Relaxed structures from a DFT study of As on O's site at the prismatic stacking fault on (11-20) in ZnO (P63mc)

They can include metastable forms and reference structures, such as a clean host or a free molecule. Learned potentials proposed many of the starting structures, and made any amorphous part.

A guest at one site (AsO119Zn120, charge -1), relaxed in r2SCAN:
240
Lattice="10.4233 0 0 0 11.2085 0 -2.6058 0 24.4823" pbc="T T T"
Zn -0.019 0.942 0.685
O 3.221 0.944 0.673
Zn 5.196 0.942 0.704
O 8.43 0.942 0.691
O 0.611 4.687 0.673
Zn 2.587 4.693 0.669
O 5.825 4.686 0.686
Zn 7.8 4.685 0.689
Zn -0.018 6.552 0.69
O 3.219 6.556 0.684
Zn 5.197 6.551 0.7
O 8.429 6.551 0.691
O 0.612 10.286 0.682
Zn 2.59 10.289 0.688
O 5.825 10.284 0.693
Zn 7.801 10.285 0.694
O 0.616 1.892 2.283
Zn 2.592 1.901 2.275
O 5.832 1.89 2.301
Zn 7.806 1.889 2.306
Zn -0.016 3.757 2.297
O 3.226 3.763 2.274
Zn 5.203 3.756 2.313
O 8.432 3.756 2.301
O 0.616 7.493 2.295
Zn 2.594 7.503 2.297
O 5.828 7.492 2.305
Zn 7.805 7.491 2.312
Zn -0.012 9.359 2.309
O 3.224 9.366 2.301
Zn 5.201 9.359 2.322
O 8.435 9.357 2.307
Zn -0.008 0.959 3.907
O 3.239 0.965 3.865
Zn 5.213 0.957 3.93
O 8.441 0.958 3.913
O 0.62 4.699 3.896
Zn 2.596 4.722 3.877
O 5.837 4.698 3.912
Zn 7.812 4.693 3.927
Zn -0.008 6.564 3.924
O 3.23 6.584 3.908
Zn 5.209 6.564 3.938
O 8.44 6.561 3.921
O 0.623 10.302 3.911
Zn 2.602 10.317 3.919
O 5.84 10.298 3.923
Zn 7.817 10.299 3.931
O 0.645 1.901 5.5
Zn 2.623 1.933 5.461
O 5.839 1.899 5.527
Zn 7.812 1.897 5.543
Zn 0.002 3.763 5.529
O 3.241 3.798 5.472
O 8.45 3.761 5.532
O 0.631 7.505 5.522
O 5.848 7.5 5.539
Zn 7.822 7.498 5.55
Zn 2.608 7.551 5.52
Zn 0.005 9.37 5.543
O 3.247 9.405 5.527
O 8.453 9.364 5.535
Zn 5.217 3.771 5.553
Zn 5.221 9.367 5.557
O 3.271 0.976 7.04
Zn 2.611 4.836 7.045
Zn 0.01 0.919 7.096
O 8.472 0.933 7.111
O 0.636 4.725 7.11
O 5.869 4.703 7.145
O 3.261 6.683 7.136
O 0.672 10.279 7.146
Zn 5.253 0.964 7.184
Zn 7.834 4.706 7.161
Zn 0.009 6.587 7.16
Zn 5.23 6.561 7.177
O 8.459 6.579 7.16
Zn 2.651 10.316 7.181
O 5.848 10.286 7.171
Zn 7.822 10.291 7.168
Zn 2.546 2.012 8.525
O 3.281 3.898 8.567
O 0.563 1.894 8.693
O 6.04 1.888 8.711
Zn 7.998 1.89 8.784
Zn 5.228 3.693 8.769
Zn 0.063 3.793 8.764
O 8.515 3.79 8.759
O 0.675 7.487 8.775
Zn 2.659 7.527 8.839
O 5.873 7.496 8.791
Zn 7.85 7.5 8.81
Zn 0.072 9.364 8.8
O 3.262 9.42 8.826
Zn 5.236 9.37 8.828
O 8.513 9.357 8.756
Zn 0.175 1.007 10.412
Zn 5.527 1.026 10.417
O 8.59 0.988 10.404
Zn 2.715 4.44 10.396
O 0.721 4.614 10.38
O 5.909 4.604 10.356
Zn 7.872 4.637 10.368
O 3.29 6.539 10.366
Zn 5.249 6.546 10.367
Zn 0.081 6.559 10.366
O 8.525 6.597 10.382
O 0.72 10.234 10.392
O 5.965 10.235 10.392
Zn 7.929 10.241 10.374
Zn 2.699 10.512 10.374
As 3.316 1.755 10.688
Zn 0.074 4.61 12.242
Zn 5.256 4.592 12.223
O 8.519 4.588 12.242
Zn 2.649 6.557 12.224
O 5.912 6.565 12.24
Zn 7.878 6.554 12.245
Zn 0.061 10.125 12.244
O 8.527 10.119 12.242
Zn 8.039 0.906 12.312
O 3.297 4.66 12.315
O 0.674 6.586 12.252
O 3.291 10.15 12.301
Zn 5.257 10.265 12.257
O 0.532 0.874 12.396
O 6.088 0.9 12.364
Zn 2.49 0.8 12.625
Zn 5.242 1.815 13.828
Zn 2.669 3.674 13.839
O 5.858 3.704 13.845
Zn 7.83 3.709 13.822
Zn 5.233 7.438 13.82
Zn 7.82 9.296 13.836
O 8.487 1.863 13.937
O 0.679 3.728 13.862
Zn 0.019 7.436 13.852
O 3.262 7.405 13.871
O 8.468 7.43 13.869
O 0.665 9.294 13.892
Zn 2.64 9.255 13.882
O 5.852 9.308 13.864
Zn 0.022 1.883 13.952
O 3.279 1.822 14.088
O 5.843 0.903 15.514
Zn 7.807 0.894 15.496
Zn 0.009 4.649 15.467
O 3.244 4.625 15.502
Zn 5.214 4.639 15.452
O 8.456 4.637 15.47
O 0.637 6.511 15.49
Zn 2.615 6.48 15.472
O 5.844 6.508 15.472
Zn 7.816 6.497 15.469
Zn -0.001 10.249 15.472
O 3.242 10.214 15.516
Zn 5.219 10.249 15.469
O 8.448 10.237 15.471
O 0.643 0.898 15.554
Zn 2.615 0.864 15.64
O 8.438 1.844 17.117
Zn -0.014 1.851 17.132
Zn 5.216 1.85 17.104
O 0.624 3.713 17.1
Zn 2.605 3.708 17.102
O 5.841 3.719 17.092
Zn 7.817 3.712 17.077
Zn -0.006 7.447 17.085
O 3.231 7.43 17.099
Zn 5.208 7.443 17.074
O 8.44 7.444 17.09
O 0.619 9.313 17.107
Zn 2.596 9.289 17.116
O 5.837 9.31 17.101
Zn 7.813 9.312 17.082
O 3.244 1.853 17.205
O 0.615 0.908 18.747
O 5.831 0.91 18.735
Zn 7.804 0.91 18.72
O -1.988 4.653 18.705
Zn -0.011 4.656 18.701
O 3.225 4.653 18.726
Zn 5.201 4.653 18.696
O 0.617 6.521 18.716
Zn 2.596 6.514 18.713
O 5.829 6.521 18.711
Zn 7.805 6.519 18.701
O 3.223 10.244 18.729
O -1.991 10.251 18.709
Zn -0.014 10.252 18.708
Zn 5.201 10.253 18.702
Zn 2.59 0.899 18.777
O -1.995 1.86 20.333
Zn -0.021 1.863 20.339
Zn 5.198 1.86 20.331
O 0.613 3.726 20.327
Zn 2.592 3.724 20.333
O 5.824 3.727 20.327
Zn 7.8 3.727 20.316
O -1.995 7.46 20.321
Zn -0.018 7.461 20.319
O 3.219 7.457 20.331
Zn 5.196 7.46 20.317
O 0.612 9.326 20.335
Zn 2.589 9.319 20.341
O 5.823 9.327 20.333
Zn 7.799 9.326 20.322
O 3.223 1.861 20.37
Zn 7.797 0.927 21.944
O -1.996 4.669 21.932
Zn -0.02 4.672 21.93
O 3.217 4.669 21.947
Zn 5.193 4.668 21.935
O 0.611 6.536 21.942
Zn 2.588 6.533 21.947
O 5.821 6.535 21.944
Zn 7.798 6.534 21.938
O -1.997 10.269 21.937
Zn -0.02 10.271 21.939
Zn 5.194 10.27 21.94
O 0.61 0.926 21.951
Zn 2.586 0.924 21.971
O 5.822 0.927 21.953
O 3.216 10.267 21.951
O 0.611 3.742 23.546
O -1.997 7.477 23.549
Zn -0.02 7.481 23.55
O -1.997 1.876 23.55
Zn -0.021 1.879 23.551
O 3.218 1.876 23.57
Zn 5.194 1.875 23.56
Zn 2.589 3.74 23.563
O 5.821 3.741 23.557
Zn 7.797 3.741 23.55
O 3.216 7.476 23.558
Zn 5.193 7.477 23.555
O 0.61 9.344 23.558
Zn 2.587 9.34 23.57
O 5.821 9.343 23.561
Zn 7.798 9.343 23.557

A guest at one site (AsO119Zn120, charge -1), relaxed in r2SCAN:
240
Lattice="10.4233 0 0 0 11.2085 0 -2.6058 0 24.4823" pbc="T T T"
Zn 2.585 4.686 0.645
Zn -0.019 0.937 0.68
O 3.218 0.939 0.667
Zn 5.194 0.939 0.697
O 8.429 0.937 0.678
O 0.609 4.681 0.658
O 5.824 4.679 0.68
Zn 7.798 4.679 0.682
Zn -0.022 6.545 0.679
O 3.218 6.548 0.656
Zn 5.194 6.543 0.694
O 8.427 6.545 0.681
O 0.61 10.281 0.675
Zn 2.587 10.287 0.675
O 5.823 10.281 0.688
Zn 7.798 10.28 0.692
O 3.235 3.73 2.219
O 0.617 1.872 2.283
Zn 2.597 1.876 2.295
O 5.833 1.868 2.304
Zn 7.808 1.871 2.306
Zn -0.02 3.735 2.273
Zn 5.208 3.736 2.308
O 8.431 3.738 2.282
O 0.614 7.479 2.283
Zn 2.59 7.494 2.269
O 5.83 7.481 2.296
Zn 7.805 7.476 2.31
Zn -0.014 9.344 2.299
Zn 5.2 9.348 2.316
O 8.434 9.343 2.296
O 3.223 9.354 2.276
Zn 2.607 4.679 3.818
O 3.237 6.541 3.849
Zn 0.002 0.939 3.912
Zn 5.206 0.942 3.941
O 8.447 0.936 3.907
O 3.234 0.954 3.894
O 0.632 4.672 3.865
O 5.835 4.667 3.911
Zn 7.805 4.667 3.918
Zn -0.01 6.53 3.905
Zn 5.214 6.534 3.923
O 8.439 6.535 3.912
O 0.623 10.279 3.901
Zn 2.602 10.309 3.896
O 5.84 10.283 3.917
Zn 7.814 10.281 3.923
O 3.255 3.747 5.393
Zn 2.609 7.508 5.447
O 0.671 1.848 5.517
Zn 7.803 1.863 5.54
Zn 0.018 3.699 5.475
O 8.475 3.707 5.485
O 0.634 7.477 5.495
O 5.846 7.464 5.527
Zn 7.814 7.47 5.543
Zn -0.008 9.334 5.518
O 3.256 9.346 5.461
Zn 5.227 9.333 5.546
O 8.443 9.34 5.525
Zn 2.659 1.878 5.569
O 5.831 1.865 5.555
Zn 5.227 3.753 5.585
Zn 2.528 4.787 6.928
O 3.264 6.629 7.046
O 3.262 0.799 7.088
Zn 0.025 0.878 7.102
O 8.483 0.911 7.11
O 0.541 4.695 7.065
O 6.046 4.678 7.101
Zn 8.007 4.679 7.138
Zn 5.235 6.465 7.145
Zn 0.02 6.577 7.146
O 0.646 10.217 7.143
Zn 2.625 10.167 7.128
Zn 5.231 0.929 7.203
O 8.479 6.591 7.161
O 5.853 10.246 7.165
Zn 7.822 10.271 7.16
Zn 2.557 1.578 8.784
O 0.565 1.745 8.773
O 6.048 1.772 8.782
Zn 8.011 1.852 8.785
Zn 0.218 3.714 8.786
As 3.31 3.737 8.806
Zn 5.603 3.721 8.814
O 8.592 3.74 8.779
O 0.685 7.449 8.771
Zn 2.67 7.377 8.767
O 5.857 7.423 8.764
Zn 7.826 7.475 8.799
Zn 0.032 9.309 8.786
O 3.26 9.274 8.751
Zn 5.229 9.293 8.786
O 8.479 9.345 8.771
Zn 5.26 0.928 10.323
O 3.302 0.745 10.375
Zn 0.057 0.892 10.41
O 8.519 0.949 10.418
Zn 8.061 4.667 10.394
Zn 5.242 6.539 10.379
Zn 0.057 6.642 10.41
O 8.519 6.679 10.423
Zn 2.658 10.035 10.423
O 0.679 10.122 10.425
O 5.898 10.155 10.393
Zn 7.862 10.212 10.384
O 0.542 4.67 10.466
O 6.097 4.661 10.452
O 3.287 6.782 10.506
Zn 2.53 4.772 10.645
Zn 2.67 0.889 12.227
O 5.864 0.97 12.232
Zn 5.278 4.67 12.243
Zn 5.244 10.207 12.244
O 0.696 0.943 12.271
Zn 7.833 0.948 12.254
O 8.504 4.685 12.327
O 5.87 6.649 12.277
Zn 7.823 6.614 12.263
O 0.698 6.664 12.296
Zn 2.673 6.75 12.348
O 3.277 10.124 12.305
Zn 0.028 10.196 12.279
O 8.484 10.196 12.272
Zn 0.033 4.714 12.352
O 3.312 4.786 12.435
Zn 0.017 1.875 13.817
O 3.238 1.853 13.826
Zn 5.218 1.877 13.809
O 8.46 1.862 13.848
Zn 7.821 3.73 13.847
O 0.654 3.738 13.898
Zn 2.632 3.731 13.882
O 5.848 3.743 13.863
Zn -0.004 7.496 13.888
Zn 5.229 7.501 13.877
O 8.451 7.478 13.894
Zn 7.823 9.341 13.867
O 0.63 9.359 13.915
Zn 2.601 9.363 13.931
O 5.855 9.371 13.888
O 3.264 7.523 14
Zn 7.805 0.945 15.463
O 0.619 0.962 15.477
Zn 2.594 0.961 15.464
O 5.831 0.966 15.465
Zn -0.012 4.674 15.495
O 3.233 4.658 15.531
Zn 5.204 4.68 15.469
O 8.439 4.66 15.491
O 0.618 6.538 15.505
Zn 2.594 6.512 15.528
O 5.839 6.542 15.501
Zn 7.811 6.524 15.485
Zn -0.019 10.313 15.501
O 3.232 10.314 15.532
Zn 5.204 10.308 15.483
O 8.433 10.289 15.496
Zn -0.019 1.88 17.088
O 3.219 1.874 17.098
Zn 5.196 1.882 17.08
O 8.428 1.872 17.091
O 0.612 3.741 17.113
Zn 2.587 3.735 17.125
O 5.825 3.746 17.099
Zn 7.798 3.737 17.095
Zn -0.017 7.487 17.1
O 3.219 7.484 17.132
Zn 5.194 7.484 17.095
O 8.431 7.48 17.101
Zn 2.591 9.347 17.112
Zn 7.798 9.344 17.093
O 0.613 9.352 17.105
O 5.822 9.352 17.099
O 0.608 0.941 18.706
Zn 2.585 0.938 18.706
O 5.818 0.944 18.704
Zn 7.794 0.938 18.699
Zn -0.026 4.684 18.711
O 3.216 4.681 18.734
Zn 5.191 4.682 18.705
O 8.423 4.68 18.712
O 0.607 6.547 18.718
Zn 2.583 6.544 18.731
O 5.819 6.548 18.718
Zn 7.794 6.545 18.708
Zn -0.023 10.286 18.712
O 3.215 10.285 18.73
Zn 5.19 10.285 18.709
O 8.424 10.282 18.712
O -2.002 1.875 20.317
Zn -0.025 1.877 20.317
O 3.21 1.874 20.326
Zn 5.187 1.876 20.318
O 0.605 3.74 20.319
Zn 2.581 3.738 20.336
O 5.815 3.742 20.322
Zn 7.79 3.739 20.318
O -2.003 7.483 20.324
Zn -0.027 7.486 20.323
O 3.212 7.484 20.342
Zn 5.187 7.484 20.327
O 0.605 9.349 20.325
Zn 2.581 9.348 20.336
O 5.816 9.349 20.327
Zn 7.791 9.347 20.323
O 0.605 0.941 21.929
Zn 2.582 0.941 21.942
O 5.815 0.942 21.933
Zn 7.791 0.94 21.932
O -2.003 4.679 21.927
Zn -0.027 4.682 21.924
O 3.211 4.679 21.944
Zn 5.186 4.679 21.936
O 0.605 6.545 21.93
Zn 2.581 6.543 21.95
O 5.815 6.545 21.94
Zn 7.79 6.544 21.935
O -2.002 10.284 21.935
Zn -0.026 10.287 21.936
O 3.211 10.285 21.947
Zn 5.186 10.285 21.941
O -1.999 1.875 23.542
Zn -0.022 1.877 23.547
O 0.61 3.739 23.522
O 5.817 3.74 23.544
Zn 7.791 3.738 23.54
O -2.001 7.483 23.542
Zn -0.025 7.487 23.54
O 0.608 9.349 23.54
O 3.212 1.874 23.555
Zn 5.188 1.874 23.554
Zn 2.584 3.74 23.56
O 3.213 7.482 23.556
Zn 5.188 7.482 23.557
Zn 2.584 9.347 23.563
O 5.817 9.347 23.551
Zn 7.792 9.347 23.551

A guest at one site (AsO119Zn120, charge -1), relaxed in r2SCAN:
240
Lattice="10.4233 0 0 0 11.2085 0 -2.6058 0 24.4823" pbc="T T T"
Zn -0.024 0.936 0.703
O 3.219 0.937 0.733
Zn 5.193 0.939 0.695
O 8.425 0.938 0.7
O 0.608 4.682 0.704
Zn 2.584 4.686 0.716
O 5.82 4.679 0.702
Zn 7.795 4.68 0.692
Zn -0.023 6.545 0.693
O 3.216 6.548 0.71
Zn 5.192 6.545 0.689
O 8.425 6.545 0.694
O 0.61 10.282 0.701
Zn 2.588 10.284 0.702
O 5.82 10.28 0.696
Zn 7.796 10.281 0.69
O 0.607 1.877 2.313
Zn 2.583 1.879 2.332
O 5.818 1.875 2.315
Zn 7.793 1.876 2.307
Zn -0.024 3.74 2.308
O 3.214 3.743 2.325
Zn 5.19 3.74 2.31
O 8.423 3.741 2.308
O 0.607 7.48 2.308
Zn 2.584 7.483 2.318
O 5.818 7.479 2.311
Zn 7.794 7.48 2.304
Zn -0.023 9.343 2.308
O 3.214 9.346 2.32
Zn 5.189 9.344 2.306
O 8.424 9.345 2.307
Zn -0.025 0.93 3.916
O 3.215 0.936 3.937
Zn 5.189 0.932 3.924
O 8.423 0.935 3.917
O 0.608 4.677 3.918
Zn 2.583 4.68 3.936
O 5.818 4.674 3.926
Zn 7.793 4.678 3.921
Zn -0.024 6.539 3.917
O 3.214 6.544 3.929
Zn 5.19 6.539 3.922
O 8.423 6.542 3.917
O 0.608 10.276 3.921
Zn 2.585 10.28 3.933
O 5.818 10.275 3.924
Zn 7.794 10.278 3.921
O 0.613 1.871 5.517
O 5.82 1.867 5.536
Zn 7.795 1.875 5.53
Zn -0.021 3.732 5.528
O 3.216 3.742 5.544
Zn 5.191 3.732 5.541
O 8.426 3.739 5.529
O 0.611 7.473 5.525
Zn 2.587 7.48 5.546
O 5.821 7.47 5.536
Zn 7.796 7.478 5.533
Zn -0.02 9.335 5.536
O 3.216 9.345 5.545
Zn 5.191 9.336 5.541
O 8.427 9.342 5.531
Zn 2.588 1.876 5.55
Zn -0.018 0.919 7.119
Zn 5.195 0.92 7.149
O 8.432 0.937 7.13
O 0.616 4.664 7.129
Zn 7.799 4.678 7.146
Zn -0.017 6.523 7.132
O 3.221 6.544 7.15
Zn 5.193 6.522 7.148
O 8.432 6.539 7.136
O 0.617 10.268 7.14
O 5.827 10.265 7.149
Zn 7.801 10.284 7.149
O 3.224 0.94 7.152
Zn 2.589 4.681 7.161
O 5.826 4.66 7.151
Zn 2.592 10.287 7.164
O 0.642 1.864 8.705
O 8.446 3.738 8.749
O 0.639 7.471 8.72
O 8.452 9.337 8.743
Zn 2.616 1.872 8.794
O 5.842 1.857 8.752
Zn 7.814 1.872 8.763
Zn 0 3.72 8.757
O 3.238 3.743 8.763
Zn 5.211 3.722 8.786
Zn 2.612 7.486 8.784
O 5.84 7.459 8.751
Zn 7.811 7.478 8.763
Zn 0.003 9.33 8.773
Zn 5.21 9.327 8.782
O 3.238 9.353 8.768
Zn 0.028 0.925 10.276
O 8.483 0.956 10.316
O 0.665 4.637 10.31
Zn 0.02 6.602 10.324
O 8.473 6.601 10.347
Zn 5.244 0.948 10.356
O 3.282 0.98 10.365
Zn 2.632 4.642 10.37
O 5.872 4.609 10.366
Zn 7.84 4.635 10.353
O 3.274 6.601 10.363
Zn 5.239 6.573 10.365
O 0.666 10.185 10.362
Zn 2.63 10.242 10.388
O 5.882 10.188 10.368
Zn 7.852 10.206 10.367
O 0.698 1.056 12.087
Zn 7.862 0.943 12.194
O 5.903 0.968 12.2
O 3.268 4.614 12.229
Zn 5.229 4.64 12.245
O 8.491 4.622 12.205
Zn 0.036 4.697 12.177
O 0.683 6.627 12.162
Zn 2.646 6.578 12.247
O 5.873 6.602 12.224
Zn 7.838 6.569 12.225
Zn 5.226 10.244 12.248
O 8.534 10.21 12.215
Zn 2.661 0.992 12.276
O 3.258 10.22 12.254
Zn 0.091 10.288 12.283
Zn -0.064 2.024 13.59
O 3.449 1.888 13.787
Zn 5.41 1.886 13.832
O 8.373 1.908 13.762
Zn 2.639 3.676 13.831
O 5.881 3.8 13.848
Zn 7.846 3.788 13.835
O 0.671 3.861 13.761
Zn 0.028 7.386 13.811
O 8.474 7.42 13.831
Zn 5.226 7.476 13.837
O 0.668 9.226 13.791
O 5.892 9.322 13.799
Zn 7.858 9.295 13.778
O 3.256 7.449 13.853
Zn 2.638 9.344 13.886
Zn 2.983 0.918 15.475
O 5.989 0.94 15.472
Zn 8.039 0.921 15.477
As 0.683 0.951 15.47
Zn 0.057 4.603 15.482
O 3.232 4.635 15.469
Zn 5.202 4.685 15.473
O 8.493 4.666 15.471
O 0.64 6.503 15.463
Zn 2.615 6.506 15.469
Zn 7.835 6.524 15.469
O 5.858 6.551 15.465
Zn -0.069 9.999 15.475
O 3.45 10.189 15.468
O 8.362 10.156 15.466
Zn 5.415 10.259 15.471
Zn 2.627 9.348 17.038
Zn 5.41 1.879 17.107
Zn 2.627 3.683 17.096
O 5.874 3.795 17.091
Zn 7.84 3.797 17.101
Zn 0.019 7.361 17.115
O 8.463 7.422 17.106
O 3.244 7.452 17.083
Zn 5.215 7.466 17.085
O 0.655 9.203 17.149
O 5.878 9.314 17.139
Zn 7.846 9.296 17.14
O 3.445 1.898 17.156
O 8.357 1.913 17.188
O 0.655 3.85 17.2
Zn -0.076 2.004 17.349
Zn 2.621 0.962 18.667
O 3.238 4.671 18.724
Zn 5.206 4.671 18.711
Zn 2.622 6.54 18.705
O 5.836 6.542 18.724
Zn 7.807 6.542 18.732
O -1.931 10.263 18.728
Zn 0.059 10.293 18.671
O 3.224 10.28 18.691
Zn 5.197 10.273 18.705
O 5.871 0.908 18.765
Zn 7.837 0.905 18.774
O -1.972 4.686 18.758
Zn 0.003 4.716 18.809
O 0.651 6.552 18.787
O 0.652 0.952 18.875
O 3.232 1.872 20.343
Zn 5.201 1.868 20.331
Zn 2.609 3.738 20.328
O 5.833 3.737 20.339
Zn 7.807 3.734 20.344
O -1.982 7.485 20.348
O 3.235 7.488 20.334
Zn 5.209 7.485 20.325
O 5.843 9.347 20.338
O 0.629 9.367 20.349
Zn 2.601 9.357 20.306
Zn 7.822 9.354 20.331
O -1.974 1.877 20.385
Zn 0.001 1.884 20.445
O 0.632 3.745 20.403
Zn -0.003 7.515 20.352
Zn 2.604 0.938 21.944
Zn 5.199 4.678 21.94
Zn 7.805 6.547 21.948
Zn 2.596 6.551 21.934
O 3.228 10.278 21.945
Zn 5.203 10.28 21.939
O 0.633 0.932 22.039
O 5.826 0.939 21.966
Zn 7.799 0.936 21.975
O -1.99 4.683 21.966
Zn -0.013 4.698 21.984
O 3.224 4.684 21.957
O 5.829 6.544 21.951
O 0.619 6.559 21.971
O -1.986 10.284 21.962
Zn -0.006 10.286 21.952
O -1.994 1.882 23.588
Zn -0.019 1.887 23.611
O 3.22 1.88 23.575
Zn 5.193 1.879 23.565
O 0.614 3.749 23.596
Zn 2.591 3.745 23.56
O 5.822 3.745 23.567
Zn 7.798 3.745 23.568
O -1.993 7.481 23.571
Zn -0.016 7.488 23.575
O 3.219 7.481 23.565
Zn 5.194 7.481 23.555
O 0.614 9.348 23.58
Zn 2.59 9.348 23.551
O 5.825 9.345 23.566
Zn 7.801 9.346 23.563

A guest at one site (AsO119Zn120, charge -1), relaxed in r2SCAN:
240
Lattice="10.4233 0 0 0 11.2085 0 -2.6058 0 24.4823" pbc="T T T"
O 0.632 4.674 0.63
Zn 2.607 4.679 0.576
O 3.238 6.541 0.614
Zn 0.004 0.942 0.681
Zn 5.207 0.946 0.709
O 8.449 0.936 0.674
O 3.235 0.954 0.666
O 5.838 4.669 0.675
Zn 7.807 4.665 0.684
Zn -0.01 6.531 0.668
Zn 5.215 6.535 0.687
O 8.44 6.534 0.673
O 0.624 10.281 0.664
Zn 2.603 10.31 0.663
O 5.841 10.286 0.681
Zn 7.815 10.282 0.687
O 3.257 3.745 2.145
Zn 0.021 3.702 2.242
Zn 2.609 7.506 2.211
O 3.257 9.343 2.225
O 0.675 1.851 2.284
Zn 2.665 1.877 2.344
O 5.83 1.868 2.324
Zn 7.803 1.86 2.308
O 8.478 3.703 2.25
Zn 5.228 3.758 2.349
O 0.635 7.48 2.257
O 5.845 7.467 2.292
Zn 7.813 7.465 2.303
Zn -0.009 9.337 2.279
Zn 5.228 9.336 2.308
O 8.442 9.336 2.287
Zn 2.531 4.789 3.677
O 0.541 4.706 3.831
O 3.261 6.635 3.818
O 3.261 0.783 3.863
Zn 0.028 0.883 3.871
O 8.484 0.898 3.873
O 6.051 4.694 3.861
Zn 8.016 4.671 3.909
Zn 5.234 6.479 3.918
Zn 0.024 6.59 3.913
O 8.481 6.587 3.921
Zn 2.625 10.15 3.897
O 0.645 10.218 3.906
O 5.851 10.248 3.929
Zn 7.822 10.259 3.926
Zn 5.232 0.935 3.975
Zn 2.538 1.568 5.544
O 0.546 1.746 5.546
O 6.053 1.778 5.547
Zn 8.019 1.836 5.546
Zn 0.219 3.721 5.546
Zn 5.597 3.722 5.548
O 8.59 3.729 5.547
Zn 2.668 7.379 5.545
O 5.837 7.431 5.547
O 0.679 7.46 5.544
Zn 7.809 7.469 5.545
Zn 0.019 9.319 5.544
O 3.248 9.281 5.543
Zn 5.224 9.305 5.547
O 8.463 9.338 5.546
As 3.296 3.727 5.551
Zn 5.233 0.924 7.114
O 3.263 0.784 7.223
Zn 0.027 0.868 7.213
O 8.485 0.903 7.217
O 6.054 4.689 7.234
Zn 8.018 4.682 7.178
Zn 5.232 6.47 7.171
Zn 0.023 6.583 7.169
O 8.482 6.596 7.17
O 0.646 10.206 7.185
Zn 2.624 10.153 7.186
O 5.853 10.239 7.165
Zn 7.821 10.266 7.16
O 0.539 4.701 7.262
O 3.263 6.647 7.273
Zn 2.527 4.807 7.415
Zn 2.675 1.884 8.746
O 0.688 1.84 8.794
O 5.842 1.86 8.763
Zn 7.813 1.869 8.79
O 8.487 3.713 8.837
Zn 5.242 3.751 8.757
O 0.649 7.467 8.828
O 5.857 7.455 8.799
Zn 7.824 7.474 8.8
Zn 0.001 9.322 8.822
Zn 5.241 9.326 8.797
O 8.454 9.344 8.8
Zn 0.027 3.688 8.856
O 3.271 3.753 8.934
Zn 2.621 7.515 8.895
O 3.272 9.351 8.858
Zn 0.034 0.976 10.384
O 3.266 1.022 10.407
Zn 5.232 0.983 10.366
O 8.486 1.001 10.4
O 0.67 4.593 10.448
O 5.869 4.6 10.413
Zn 7.832 4.63 10.392
Zn 0.025 6.545 10.395
Zn 5.237 6.56 10.385
O 8.48 6.588 10.399
O 0.659 10.223 10.407
O 5.877 10.231 10.396
Zn 2.63 10.289 10.397
Zn 7.845 10.255 10.381
Zn 2.641 4.609 10.506
O 3.271 6.592 10.46
O 0.657 1.007 12.265
Zn 2.629 1.001 12.263
O 5.867 1.014 12.252
Zn 7.835 0.982 12.253
Zn 0.008 4.643 12.293
Zn 5.244 4.645 12.274
O 8.466 4.618 12.275
O 0.65 6.602 12.278
Zn 2.619 6.596 12.303
O 5.873 6.607 12.267
Zn 7.839 6.58 12.258
O 3.262 10.245 12.278
O 8.472 10.227 12.262
Zn 0.017 10.255 12.264
Zn 5.23 10.261 12.253
O 3.278 4.643 12.353
Zn -0.008 1.882 13.849
Zn 5.208 1.886 13.842
Zn 5.208 7.497 13.843
Zn 7.808 9.342 13.841
O 3.233 1.87 13.882
O 8.441 1.865 13.866
O 0.623 3.746 13.889
Zn 2.595 3.73 13.898
O 5.84 3.75 13.883
Zn 7.811 3.731 13.856
Zn -0.01 7.499 13.851
O 3.234 7.494 13.896
O 8.44 7.477 13.866
O 0.625 9.362 13.869
Zn 2.601 9.357 13.853
O 5.835 9.366 13.862
O 0.61 0.949 15.478
Zn 2.584 0.932 15.486
Zn 7.794 0.93 15.473
O 5.821 0.951 15.476
Zn -0.024 4.698 15.484
O 3.218 4.682 15.51
Zn 5.19 4.696 15.481
O 8.427 4.677 15.48
Zn 2.585 6.543 15.49
Zn 7.794 6.539 15.471
O 0.61 6.558 15.477
O 5.821 6.559 15.477
Zn -0.023 10.297 15.475
O 3.217 10.281 15.488
Zn 5.19 10.296 15.473
O 8.426 10.276 15.474
Zn -0.024 1.882 17.086
O 3.212 1.876 17.097
Zn 5.188 1.882 17.087
O 8.422 1.874 17.084
O 0.607 3.745 17.085
Zn 2.582 3.74 17.108
O 5.817 3.747 17.091
Zn 7.792 3.739 17.085
Zn -0.025 7.491 17.084
O 3.213 7.485 17.101
Zn 5.188 7.489 17.088
O 8.422 7.481 17.084
Zn 2.583 9.348 17.095
Zn 7.793 9.346 17.084
O 0.606 9.354 17.085
O 5.817 9.355 17.087
O 0.606 0.944 18.697
Zn 2.582 0.941 18.712
O 5.817 0.944 18.701
Zn 7.793 0.94 18.7
Zn -0.027 4.687 18.691
O 3.213 4.682 18.714
Zn 5.188 4.684 18.705
O 8.421 4.681 18.694
O 0.606 6.549 18.692
Zn 2.583 6.546 18.712
O 5.816 6.55 18.702
Zn 7.791 6.546 18.697
Zn -0.025 10.29 18.698
O 3.212 10.285 18.708
Zn 5.187 10.287 18.704
O 8.422 10.284 18.697
O -1.998 1.876 20.309
Zn -0.02 1.879 20.316
O 3.213 1.876 20.323
Zn 5.189 1.876 20.322
O 0.611 3.74 20.286
Zn 2.585 3.741 20.328
O 5.818 3.742 20.311
Zn 7.792 3.739 20.306
O -2 7.484 20.305
Zn -0.024 7.49 20.303
O 3.213 7.484 20.319
Zn 5.189 7.484 20.32
Zn 2.585 9.349 20.326
O 5.818 9.35 20.314
Zn 7.793 9.349 20.314
O 0.609 9.352 20.304
O 0.613 0.94 21.918
Zn 2.589 0.941 21.947
O 5.824 0.938 21.927
Zn 7.8 0.938 21.93
O -1.996 4.683 21.906
Zn -0.02 4.688 21.891
O 3.22 4.681 21.929
Zn 5.193 4.681 21.931
Zn 2.59 6.546 21.94
O 5.822 6.547 21.926
Zn 7.797 6.547 21.925
O 0.613 6.55 21.902
O -1.995 10.282 21.921
Zn -0.018 10.288 21.922
O 3.218 10.283 21.934
Zn 5.193 10.282 21.938
O -1.987 1.874 23.533
Zn -0.007 1.876 23.547
O 0.632 3.73 23.462
O 5.826 3.738 23.53
Zn 7.799 3.736 23.52
O -1.991 7.481 23.529
Zn -0.014 7.496 23.516
O 3.224 7.483 23.543
O 5.829 9.343 23.542
Zn 7.805 9.346 23.545
O 0.618 9.357 23.524
O 3.228 1.869 23.553
Zn 5.203 1.871 23.556
Zn 2.603 3.737 23.556
Zn 5.199 7.477 23.555
Zn 2.595 9.35 23.562
